Relaxed structures: Fm-3m Rh(100) on Cmcm VB(010)

5 cells of Rh(100) on 4 of VB(010), with [031] along [001]; the film is strained by +1.0% and −1.5% in the plane and +0.3% along its normal. The learned potential PET-MAD placed the film on the substrate, for up to three pairs of terminations. DFT then relaxed up to 6 Å on each side of the interface, with the rest of the substrate held and the rest of the film rigid, and the same atoms of each slab alone.

The interface (B24Rh35V24), relaxed in r2SCAN+rVV10:
83
Lattice="5.9104 0 0 0 6.0616 0 0 0 38.4" pbc="T T F"
V 2.216 0 7.422
V 5.171 0 7.422
V 2.216 3.031 7.422
V 5.171 3.031 7.422
B 0.739 1.512 7.989
B 3.694 1.512 7.989
B 0.739 4.543 7.989
B 3.694 4.543 7.989
B 2.216 1.516 8.995
B 5.171 1.516 8.995
B 2.216 4.547 8.995
B 5.171 4.547 8.995
V 0.739 0 9.676
V 3.695 0 9.676
V 0.739 3.031 9.676
V 3.695 3.031 9.676
V 2.216 1.516 11.315
V 5.172 1.516 11.315
V 2.216 4.547 11.315
V 5.172 4.547 11.315
B 0.739 0 11.981
B 3.694 0 11.981
B 0.739 3.031 11.981
B 3.694 3.031 11.981
B 2.216 0 12.987
B 5.172 0 12.987
B 2.216 3.031 12.987
B 5.172 3.031 12.987
V 0.741 1.516 13.664
V 3.692 1.515 13.664
V 0.74 4.546 13.657
V 3.693 4.546 13.657
V 2.218 0.003 15.319
V 5.173 0.003 15.308
V 2.215 3.028 15.319
V 5.171 3.029 15.308
B 0.743 1.509 16.011
B 3.691 1.523 16.011
B 0.741 4.539 15.977
B 3.693 4.554 15.977
B 2.217 4.547 16.939
B 5.172 4.547 16.911
B 2.217 1.516 17.024
B 5.172 1.516 16.951
V 0.702 3.044 17.698
V 3.694 3.067 17.695
V 0.74 6.026 17.695
V 3.732 6.05 17.697
Rh 2.218 1.518 19.336
Rh 5.741 0.33 19.77
Rh 4.605 2.708 19.771
Rh 1.059 3.963 19.78
Rh 3.377 5.136 19.781
Rh 3.944 0.921 21.618
Rh 0.492 2.117 21.618
Rh 2.81 3.292 21.621
Rh 5.174 4.55 21.601
Rh 1.626 5.809 21.621
Rh 5.756 0.306 23.495
Rh 2.218 1.519 23.53
Rh 4.591 2.732 23.495
Rh 1.035 3.952 23.498
Rh 3.401 5.149 23.498
Rh 3.991 0.913 25.402
Rh 0.445 2.126 25.402
Rh 2.809 3.338 25.402
Rh 5.173 4.55 25.402
Rh 1.627 5.763 25.402
Rh 5.764 0.308 27.3
Rh 2.218 1.52 27.3
Rh 4.582 2.733 27.3
Rh 1.036 3.945 27.3
Rh 3.4 5.157 27.3
Rh 3.991 0.913 29.197
Rh 0.445 2.125 29.197
Rh 2.809 3.337 29.197
Rh 5.174 4.55 29.197
Rh 1.627 5.762 29.197
Rh 5.768 0.308 31.012
Rh 2.222 1.52 31.012
Rh 4.586 2.732 31.012
Rh 1.04 3.945 31.012
Rh 3.404 5.157 31.012

The strained slab of Fm-3m Rh(100) alone (Rh35), relaxed in r2SCAN+rVV10:
35
Lattice="5.9104 0 0 0 6.0616 0 0 0 25.6" pbc="T T F"
Rh 5.769 0.31 7.19
Rh 2.224 1.522 7.191
Rh 4.589 2.734 7.19
Rh 1.042 3.948 7.19
Rh 3.406 5.158 7.19
Rh 3.993 0.915 9.005
Rh 0.448 2.127 9.005
Rh 2.812 3.339 9.005
Rh 5.176 4.552 9.005
Rh 1.629 5.765 9.005
Rh 5.766 0.309 10.902
Rh 2.22 1.522 10.903
Rh 4.584 2.734 10.902
Rh 1.038 3.947 10.902
Rh 3.402 5.159 10.902
Rh 3.994 0.915 12.8
Rh 0.447 2.128 12.8
Rh 2.812 3.34 12.8
Rh 5.176 4.552 12.8
Rh 1.63 5.765 12.8
Rh 5.766 0.31 14.698
Rh 2.22 1.522 14.698
Rh 4.584 2.735 14.698
Rh 1.038 3.947 14.698
Rh 3.402 5.16 14.698
Rh 3.994 0.915 16.595
Rh 0.448 2.127 16.595
Rh 2.812 3.34 16.595
Rh 5.176 4.552 16.595
Rh 1.63 5.764 16.595
Rh 5.77 0.31 18.41
Rh 2.224 1.522 18.41
Rh 4.588 2.735 18.41
Rh 1.042 3.947 18.41
Rh 3.406 5.159 18.41

The interface (B24Rh35V24), relaxed in r2SCAN+rVV10:
83
Lattice="5.9104 0 0 0 6.0616 0 0 0 38.4" pbc="T T F"
B 2.22 3.029 7.401
B 5.175 3.029 7.401
B 2.22 6.059 7.401
B 5.175 6.059 7.401
V 0.741 1.515 7.751
V 3.696 1.515 7.751
V 0.741 4.546 7.751
V 3.696 4.546 7.751
V 2.217 3.03 9.508
V 5.172 3.03 9.508
V 2.217 6.061 9.508
V 5.172 6.061 9.508
B 0.739 1.514 10.13
B 3.694 1.514 10.13
B 0.739 4.545 10.13
B 3.694 4.545 10.13
B 2.216 1.515 11.159
B 5.171 1.515 11.159
B 2.216 4.546 11.159
B 5.171 4.546 11.159
V 0.739 0 11.833
V 3.694 0 11.833
V 0.739 3.031 11.833
V 3.694 3.031 11.833
V 2.221 1.514 13.462
V 5.167 1.516 13.462
V 2.22 4.546 13.468
V 5.168 4.546 13.468
B 0.739 3.04 14.128
B 0.738 6.052 14.128
B 3.694 3.038 14.151
B 3.694 6.054 14.151
B 2.22 3.036 15.167
B 5.169 3.037 15.166
B 2.219 6.055 15.166
B 5.168 6.056 15.167
V 0.739 1.515 15.75
V 3.694 1.515 15.828
V 0.739 4.546 15.82
V 3.694 4.546 15.895
V 2.228 0.04 17.49
V 2.174 3.039 17.486
V 5.16 2.99 17.49
V 5.214 6.053 17.486
B 0.739 1.515 17.798
B 3.694 1.515 18.03
B 0.739 4.546 18.017
B 3.694 4.546 18.44
Rh 4.197 0.303 19.692
Rh 0.738 1.515 19.743
Rh 3.19 2.727 19.692
Rh 5.461 4.035 19.692
Rh 1.927 5.056 19.692
Rh 2.5 0.918 21.667
Rh 4.887 2.112 21.667
Rh 1.322 3.324 21.665
Rh 3.694 4.545 21.659
Rh 0.154 5.768 21.665
Rh 4.283 0.301 23.535
Rh 0.738 1.515 23.548
Rh 3.104 2.728 23.535
Rh 5.466 3.942 23.535
Rh 1.921 5.149 23.535
Rh 2.511 0.908 25.433
Rh 4.876 2.121 25.433
Rh 1.329 3.333 25.433
Rh 3.693 4.545 25.433
Rh 0.147 5.758 25.433
Rh 4.284 0.303 27.332
Rh 0.738 1.516 27.332
Rh 3.102 2.728 27.332
Rh 5.466 3.94 27.332
Rh 1.92 5.153 27.332
Rh 2.512 0.908 29.229
Rh 4.876 2.12 29.229
Rh 1.329 3.333 29.229
Rh 3.694 4.545 29.229
Rh 0.147 5.757 29.229
Rh 4.288 0.303 31.044
Rh 0.742 1.515 31.044
Rh 3.106 2.728 31.044
Rh 5.47 3.94 31.044
Rh 1.924 5.152 31.044
